Relaxed structures from a DFT study of interstitial H in amorphous In-Ga oxide (In:Ga = 1:2)

They can include metastable forms and reference structures, such as a clean host or a free molecule. Learned potentials proposed many of the starting structures, and made any amorphous part.

A periodic cell (Ga48HIn24O108, charge -1), relaxed in r2SCAN:
181
Lattice="13.1812 0 0 0 13.1812 0 0 0 13.1812" pbc="T T T"
O 5.916 10.743 0.042
O 8.094 8.61 0.144
In 1.328 8.854 0.21
In 3.765 10.929 0.239
Ga 8.22 0.558 0.413
O 2.948 4.513 0.351
O 1.516 1.905 0.467
O 7.791 5.33 0.683
In 12.079 6.521 0.816
Ga 9.736 8.724 0.916
Ga 4.886 0.646 1.011
O 5.25 7.402 0.985
In 6.907 3.423 1.138
O 8.49 12.06 1.118
O 3.313 12.835 1.105
O 8.608 2.144 1.252
O 1.69 10.624 1.422
Ga 10.453 11.777 1.469
In 7.24 7.177 1.594
Ga 6.85 11.288 1.555
Ga 0.665 12.138 1.646
O 4.891 2.363 1.671
In 10.707 2.17 1.929
O 9.347 7.318 2.041
O 12.266 11.287 2.049
Ga 2.498 4.785 2.1
O 2.21 8.137 2.13
O 10.068 10.033 2.203
Ga 1.244 2.031 2.259
O 0.742 5.545 2.331
O 12.503 8.006 2.293
O 4.179 10.117 2.279
O 5.734 12.599 2.333
O 12.743 2.797 2.436
O 11.165 5.209 2.413
O 10.455 0.128 2.526
O 7.229 9.865 2.583
In 4.311 7.822 2.825
O 1.04 0.297 2.896
Ga 12.094 9.714 3.016
O 2.445 3.178 3.078
Ga 2.344 9.943 3.143
O 6.65 3.622 3.189
Ga 12.663 4.454 3.196
O 3.5 5.832 3.218
Ga 0.886 7.413 3.181
Ga 9.993 6.257 3.401
Ga 4.595 11.541 3.396
O 6.233 7.277 3.458
Ga 8.69 10.102 3.619
In 4.771 2.72 3.682
O 0.638 9.556 3.924
O 10.233 2.367 3.97
O 2.855 11.66 4.047
O 8.415 5.676 4.133
Ga 9.591 0.368 4.18
O 7.907 1.126 4.27
O 3.389 8.926 4.417
In 8.226 3.436 4.484
O 8.761 11.697 4.547
O 11.21 9.961 4.614
Ga 1.68 12.967 4.587
Ga 7.488 7.161 4.741
O 8.73 8.557 4.652
O 5.063 0.903 4.841
O 10.948 6.988 4.764
O 5.809 11.408 4.758
O 1.146 6.726 4.851
Ga 6.715 13.091 4.884
O 12.473 4.387 5.023
In 2.898 5.441 5.202
O 4.408 3.951 5.274
Ga 11.259 2.987 5.549
O 0.303 12.2 5.486
O 2.385 1.145 5.629
Ga 10.429 8.588 5.641
O 12.649 1.742 5.723
O 10.359 0.146 5.89
O 9.756 4.015 5.854
In 12.551 6.332 5.912
In 13.021 10.142 5.888
Ga 3.067 8.714 6.176
Ga 4.019 0.812 6.445
O 7.238 3.658 6.372
O 3.693 6.966 6.41
Ga 12.153 13.126 6.364
O 6.848 7.501 6.486
O 12.07 8.372 6.616
Ga 5.471 3.693 6.742
O 1.943 4.39 6.71
In 9.266 11.635 6.719
O 7.14 12.617 6.697
In 1.1 2.461 6.822
In 5.548 11.06 6.78
O 1.617 9.575 6.884
O 9.413 9.511 6.985
O 11.648 11.289 7.155
Ga 5.289 6.853 7.328
O 4.465 9.353 7.26
O 5.019 2.037 7.426
Ga 8.903 3.467 7.407
O 8.601 1.606 7.53
O 4.226 12.48 7.475
Ga 7.904 8.691 7.595
O 10.809 2.848 7.789
O 5.108 5.08 7.873
O 0.07 6.415 7.853
O 12.093 0.584 8.114
O 10.497 6.904 8.082
O 7.063 10.271 8.066
In 6.718 1.006 8.159
Ga 10.225 0.996 8.316
Ga 1.245 5.104 8.295
O 2.001 1.464 8.458
O 0.28 3.541 8.509
Ga 12.097 7.784 8.495
Ga 1.376 9.961 8.728
O 9.793 12.265 8.826
O 8.599 4.593 8.87
O 7.951 7.603 9.03
O 12.783 9.533 8.979
Ga 11.515 11.008 9.003
O 1.588 11.782 9.021
O 5.188 7.424 9.112
Ga 4.279 9.039 9.143
Ga 11.788 3.414 9.235
Ga 9.302 6.291 9.236
In 0.405 0.345 9.514
O 2.575 8.989 9.624
O 2.248 5.655 9.664
Ga 6.749 11.144 9.688
In 3.531 12.162 9.672
O 6.878 2.404 9.834
O 4.979 10.614 9.839
O 6.787 12.935 9.826
O 4.292 0.889 9.906
H 8.565 1.725 9.895
O 9.542 1.75 9.9
In 4.312 5.317 9.853
Ga 2.881 2.054 9.987
Ga 7.588 3.981 10.37
Ga 6.877 7.042 10.421
O 12.052 7.391 10.385
O 10.602 10.054 10.394
O 12.21 12.181 10.418
O 6.313 5.306 10.513
O 11.932 2.081 10.607
O 3.515 3.555 10.855
In 11.785 5.367 10.859
O 7.881 10.626 11.031
O 1.514 1.273 11.09
O 8.692 6.375 11.057
In 9.622 11.866 11.069
In 5.839 1.289 11.266
Ga 11.707 8.895 11.374
O 6.031 8.278 11.502
Ga 10.176 2.101 11.637
O 8.884 3.605 11.708
O 3.846 6.346 11.656
O 3.038 12.036 11.746
O 0.268 4.439 11.829
In 1.929 5.618 11.858
O 9.212 0.506 12.055
O 0 9.85 12.06
Ga 12.594 11.591 12.139
In 0.036 2.444 12.29
Ga 7.02 9.629 12.295
O 3.992 1.439 12.545
O 5.931 3.309 12.474
Ga 9.058 5.287 12.547
Ga 4.525 7.74 12.541
Ga 2.361 0.375 12.67
Ga 4.091 3.292 12.735
O 10.863 5.423 12.741
O 3.273 9.056 12.666
O 10.859 11.564 12.843
O 0.659 6.973 12.898
O 11.091 8.263 13.013
O 6.444 0.488 13.101
O 11.283 2.252 13.142
O 0.487 12.741 13.087

A periodic cell (Ga48HIn24O108, charge -1), relaxed in HSE06:
181
Lattice="13.1812 0 0 0 13.1812 0 0 0 13.1812" pbc="T T T"
O 5.911 10.735 0.041
O 8.069 8.612 0.161
In 1.34 8.863 0.21
In 3.766 10.936 0.244
O 2.959 4.517 0.342
Ga 8.201 0.546 0.397
O 1.475 1.895 0.46
O 7.793 5.318 0.675
In 12.058 6.566 0.801
Ga 9.708 8.729 0.933
Ga 4.879 0.653 1.013
O 5.239 7.391 0.981
In 6.914 3.411 1.145
O 8.479 12.058 1.109
O 3.311 12.84 1.09
O 8.598 2.128 1.233
O 1.692 10.619 1.428
Ga 6.843 11.29 1.55
Ga 10.449 11.765 1.462
In 7.226 7.148 1.573
O 4.933 2.346 1.707
Ga 0.666 12.129 1.651
In 10.698 2.134 1.914
O 9.319 7.319 2.047
O 12.263 11.281 2.041
Ga 2.522 4.76 2.099
O 2.222 8.141 2.129
O 10.05 10.04 2.201
Ga 1.227 2.023 2.254
O 0.772 5.528 2.32
O 12.534 8.014 2.297
O 4.177 10.119 2.28
O 5.72 12.591 2.321
O 12.727 2.791 2.439
O 11.19 5.274 2.394
O 10.445 0.113 2.523
O 7.215 9.895 2.606
In 4.318 7.819 2.823
O 1.041 0.29 2.902
Ga 12.134 9.719 3.026
O 2.447 3.157 3.053
Ga 0.915 7.357 3.141
Ga 2.349 9.943 3.148
O 6.684 3.622 3.194
Ga 12.662 4.464 3.156
O 3.494 5.83 3.224
Ga 9.997 6.276 3.405
O 6.245 7.267 3.436
Ga 4.605 11.533 3.399
Ga 8.685 10.106 3.621
In 4.82 2.715 3.7
O 10.228 2.38 3.93
O 0.65 9.609 3.937
O 2.866 11.668 4.045
Ga 9.585 0.338 4.175
O 8.439 5.678 4.162
O 7.917 1.115 4.282
O 3.4 8.922 4.408
In 8.235 3.438 4.5
O 8.734 8.559 4.645
O 11.225 9.954 4.607
O 8.781 11.689 4.562
Ga 1.687 12.963 4.596
Ga 7.494 7.166 4.727
O 1.152 6.721 4.83
O 10.943 6.995 4.777
O 5.805 11.431 4.773
O 5.084 0.921 4.866
Ga 6.722 13.099 4.914
O 12.456 4.414 4.978
In 2.912 5.44 5.207
O 4.422 3.947 5.275
Ga 11.274 2.992 5.467
O 0.309 12.217 5.512
Ga 10.43 8.601 5.639
O 2.389 1.134 5.653
O 12.647 1.769 5.745
O 10.375 0.143 5.868
O 9.77 3.96 5.867
In 12.565 6.355 5.887
In 13.017 10.155 5.891
Ga 3.068 8.721 6.164
O 7.252 3.64 6.382
O 3.699 6.974 6.396
Ga 12.154 13.144 6.371
Ga 4.03 0.814 6.458
O 6.841 7.505 6.47
O 12.067 8.382 6.615
Ga 5.486 3.688 6.748
O 1.933 4.397 6.698
In 9.299 11.645 6.72
O 7.157 12.604 6.71
In 1.105 2.469 6.83
In 5.552 11.066 6.783
O 1.612 9.572 6.872
O 9.39 9.522 6.967
O 4.455 9.37 7.246
O 11.638 11.295 7.158
Ga 5.291 6.85 7.317
O 5.043 2.032 7.434
Ga 8.924 3.433 7.425
O 4.251 12.487 7.485
O 8.608 1.579 7.553
Ga 7.893 8.692 7.588
O 0.06 6.419 7.829
O 10.786 2.837 7.858
O 5.096 5.082 7.861
O 12.103 0.576 8.127
O 10.492 6.922 8.11
O 7.035 10.253 8.075
In 6.731 0.993 8.168
Ga 1.23 5.112 8.286
Ga 10.237 1.002 8.362
O 1.99 1.484 8.467
O 0.267 3.554 8.494
Ga 12.097 7.787 8.494
Ga 1.378 9.957 8.714
O 9.81 12.261 8.845
O 8.59 4.583 8.867
O 7.928 7.583 9.008
O 12.785 9.541 8.965
Ga 11.522 11.019 9.011
O 1.624 11.774 9.015
O 5.177 7.424 9.095
Ga 4.274 9.04 9.121
Ga 9.282 6.282 9.224
Ga 11.791 3.43 9.253
In 0.437 0.317 9.496
O 2.575 8.981 9.601
O 2.235 5.637 9.664
Ga 6.741 11.135 9.689
In 3.547 12.151 9.693
In 4.295 5.329 9.84
O 4.972 10.602 9.84
O 6.753 12.924 9.822
O 4.271 0.881 9.929
H 8.543 1.704 9.922
O 9.515 1.722 9.932
O 6.878 2.385 9.853
Ga 2.87 2.051 9.999
Ga 7.579 3.974 10.363
Ga 6.866 7.029 10.409
O 12.063 7.405 10.392
O 10.617 10.07 10.408
O 12.254 12.173 10.411
O 6.296 5.296 10.492
O 11.906 2.11 10.629
O 3.53 3.555 10.833
In 11.796 5.388 10.867
O 8.671 6.368 11.043
O 7.872 10.624 11.034
O 1.497 1.273 11.086
In 9.614 11.855 11.08
In 5.818 1.291 11.268
Ga 11.705 8.9 11.385
O 6.032 8.26 11.503
Ga 10.166 2.103 11.648
O 3.824 6.355 11.645
O 8.881 3.612 11.698
O 0.271 4.449 11.836
O 3.047 12.044 11.754
In 1.916 5.632 11.864
O 9.226 0.488 12.068
O 13.173 9.845 12.083
Ga 12.598 11.589 12.138
In 0.021 2.459 12.282
Ga 7.008 9.62 12.292
O 5.93 3.308 12.492
Ga 9.054 5.287 12.532
Ga 4.518 7.739 12.538
O 3.975 1.465 12.56
Ga 2.352 0.379 12.672
Ga 4.094 3.315 12.7
O 10.854 5.462 12.728
O 3.278 9.063 12.675
O 10.864 11.573 12.837
O 0.657 6.986 12.913
O 11.064 8.284 13.023
O 6.426 0.485 13.085
O 11.276 2.264 13.148
O 0.498 12.719 13.092

A periodic cell (Ga48In24O108), relaxed in r2SCAN:
180
Lattice="13.1812 0 0 0 13.1812 0 0 0 13.1812" pbc="T T T"
O 5.899 10.718 0.067
O 8.072 8.578 0.184
In 1.264 8.698 0.237
In 3.742 10.805 0.26
Ga 8.262 0.546 0.364
O 1.626 1.868 0.487
O 2.966 4.456 0.461
O 7.871 5.364 0.687
Ga 4.921 0.568 1.025
O 5.276 7.36 1.012
Ga 9.687 8.763 0.974
O 8.522 12.023 1.005
In 7.009 3.451 1.076
In 11.802 6.562 1.083
O 3.344 12.739 1.124
O 8.696 2.149 1.16
O 1.669 10.56 1.422
Ga 6.878 11.289 1.537
Ga 10.478 11.775 1.466
O 4.739 2.312 1.65
In 7.266 7.145 1.657
Ga 0.708 12.117 1.657
In 10.761 2.175 1.892
O 9.493 7.261 2.041
O 2.169 8.081 2.124
O 12.28 11.303 2.054
Ga 2.449 4.807 2.179
O 10.078 10.056 2.239
Ga 1.285 2.013 2.268
O 12.783 2.813 2.346
O 12.529 8.057 2.33
O 4.17 10.089 2.314
O 0.697 5.562 2.395
O 5.772 12.58 2.357
O 10.433 0.137 2.467
O 11.098 5.118 2.546
O 7.273 9.87 2.562
In 4.292 7.827 2.818
O 1.05 0.287 2.91
O 2.412 3.193 3.145
O 6.628 3.553 3.1
Ga 12.106 9.765 3.066
Ga 12.671 4.405 3.241
Ga 2.328 9.95 3.163
O 3.487 5.849 3.254
Ga 0.885 7.413 3.254
Ga 4.596 11.535 3.413
Ga 9.931 6.196 3.534
O 6.217 7.381 3.479
In 4.725 2.716 3.664
Ga 8.683 10.138 3.651
O 10.35 2.298 3.968
O 0.632 9.587 3.965
O 8.267 5.728 4.078
O 2.847 11.662 4.058
Ga 9.654 0.431 4.165
O 7.942 1.152 4.245
O 3.333 8.891 4.419
In 8.14 3.381 4.466
O 8.677 11.747 4.535
Ga 1.671 12.975 4.622
O 8.748 8.582 4.664
O 11.207 10.019 4.656
O 5.094 0.905 4.806
O 10.938 6.979 4.824
Ga 7.45 7.236 4.772
O 5.811 11.41 4.777
Ga 6.761 13.083 4.849
O 1.146 6.733 4.916
O 12.525 4.384 5.058
O 4.473 3.996 5.248
In 2.928 5.465 5.245
O 2.421 1.167 5.615
Ga 11.267 3.045 5.605
O 0.292 12.258 5.562
O 9.669 4.078 5.656
Ga 10.451 8.615 5.656
O 12.689 1.753 5.773
O 10.361 0.072 5.86
In 13.034 10.211 5.936
In 12.551 6.313 5.971
Ga 3.082 8.729 6.196
Ga 12.121 0.034 6.441
Ga 4.057 0.806 6.415
O 7.261 3.527 6.418
O 3.721 6.987 6.441
O 6.867 7.545 6.524
O 12.102 8.415 6.611
Ga 5.488 3.69 6.742
In 9.2 11.677 6.709
O 7.153 12.71 6.7
In 1.164 2.494 6.821
O 2.009 4.405 6.758
In 5.551 11.103 6.803
O 1.628 9.583 6.909
O 9.447 9.568 6.991
O 4.493 9.368 7.265
O 11.719 11.384 7.289
O 5 2.045 7.412
Ga 9.029 3.54 7.355
Ga 5.31 6.868 7.356
O 10.934 3.23 7.51
O 4.194 12.482 7.46
Ga 7.923 8.756 7.6
O 8.713 1.664 7.679
O 5.167 5.085 7.879
O 0.133 6.465 7.9
O 10.538 6.897 8.017
O 7.127 10.366 8.042
O 11.939 0.783 8.201
In 6.755 1.116 8.176
Ga 1.27 5.107 8.333
O 1.978 1.498 8.501
O 0.229 3.609 8.495
Ga 12.11 7.799 8.457
Ga 10.035 0.854 8.648
O 8.69 4.672 8.827
Ga 1.414 9.932 8.751
Ga 11.899 2.712 8.992
O 12.819 9.474 9.044
O 1.623 11.753 9.03
O 9.708 12.234 8.961
O 5.254 7.445 9.129
O 8.011 7.699 9.054
Ga 11.564 10.94 9.07
Ga 9.354 6.383 9.23
Ga 4.32 9.047 9.151
In 0.465 0.287 9.557
O 2.62 8.967 9.645
O 2.346 5.603 9.67
Ga 6.785 11.204 9.691
In 3.561 12.167 9.692
O 6.714 2.534 9.78
O 5.027 10.635 9.807
O 6.85 12.994 9.825
O 4.351 0.884 9.889
O 10.14 2.271 9.855
In 4.422 5.2 9.881
Ga 2.924 2.026 10.034
Ga 7.668 3.979 10.247
Ga 6.89 7.082 10.387
O 11.828 7.39 10.356
O 10.562 10.021 10.401
O 12.268 12.088 10.421
O 12.495 1.815 10.506
O 6.418 5.325 10.507
O 3.489 3.528 10.986
O 8.782 6.454 11.042
O 1.723 1.094 11.139
O 7.854 10.616 11.063
In 9.593 11.807 11.144
In 5.894 1.316 11.265
In 12.357 5.786 11.413
Ga 11.624 8.907 11.421
O 6.025 8.263 11.52
O 0.41 4.227 11.614
Ga 10.024 2.19 11.678
O 8.792 3.652 11.732
O 3.949 6.249 11.674
O 3.089 11.896 11.759
O 9.123 0.56 11.892
In 2.146 5.317 11.851
O 13.146 9.768 12.114
Ga 12.641 11.551 12.155
In 0.125 2.251 12.307
Ga 6.998 9.603 12.321
O 4.08 1.32 12.549
O 5.906 3.301 12.539
Ga 9.079 5.35 12.492
Ga 4.547 7.667 12.565
Ga 2.465 0.258 12.674
O 3.222 8.913 12.722
O 10.9 5.354 12.805
O 0.483 6.776 12.834
O 10.888 11.579 12.835
O 11.293 2.244 13.031
Ga 4.114 3.129 12.995
O 11.02 8.245 13.042
O 6.487 0.495 13.12
O 0.511 12.725 13.096
